Relaxed crystal structures

Zr4RhSi (P4/mcc), relaxed in r2SCAN:
{"group": "P4/mcc", "cell": {"a": 6.597, "c": 5.414}, "sites": [["Zr", "8m", 0.1606, 0.3387, 0], ["Rh", "2a", 0, 0, 0.25], ["Si", "2c", 0.5, 0.5, 0.25]]}

Zr4RhGa (P4/mcc), relaxed in r2SCAN:
{"group": "P4/mcc", "cell": {"a": 6.63, "c": 5.5}, "sites": [["Zr", "8m", 0.156, 0.335, 0], ["Rh", "2a", 0, 0, 0.25], ["Ga", "2c", 0.5, 0.5, 0.25]]}

LiZr2Rh3 (P-3m1), relaxed in r2SCAN:
{"group": "P-3m1", "cell": {"a": 4.506, "c": 5.484}, "sites": [["Li", "1a", 0, 0, 0], ["Zr", "2d", "1/3", "2/3", 0.3097], ["Rh", "1b", 0, 0, 0.5], ["Rh", "2d", "1/3", "2/3", 0.8185]]}

LiZr2Rh3 (P4/mmm), relaxed in r2SCAN:
{"group": "P4/mmm", "cell": {"a": 3.265, "c": 9.053}, "sites": [["Li", "1a", 0, 0, 0], ["Zr", "2g", 0, 0, 0.3141], ["Rh", "1d", 0.5, 0.5, 0.5], ["Rh", "2h", 0.5, 0.5, 0.1574]]}

Zr4RhSi (I422), relaxed in r2SCAN:
{"group": "I422", "cell": {"a": 6.587, "c": 5.388}, "sites": [["Zr", "8j", 0.3396, 0.8396, 0.25], ["Rh", "2a", 0, 0, 0], ["Si", "2b", 0, 0, 0.5]]}

Zr4RhSi (Cmmm), relaxed in r2SCAN:
{"group": "Cmmm", "cell": {"a": 5.434, "b": 9.248, "c": 18.703}, "sites": [["Zr", "4i", 0, 0.1582, 0], ["Zr", "4j", 0, 0.1666, 0.5], ["Zr", "4k", 0, 0, 0.1702], ["Zr", "4k", 0, 0, 0.3299], ["Zr", "4l", 0, 0.5, 0.0791], ["Zr", "4l", 0, 0.5, 0.4199], ["Zr", "8n", 0, 0.3373, 0.2497], ["Rh", "8m", 0.25, 0.25, 0.3749], ["Si", "8m", 0.25, 0.25, 0.1244]]}
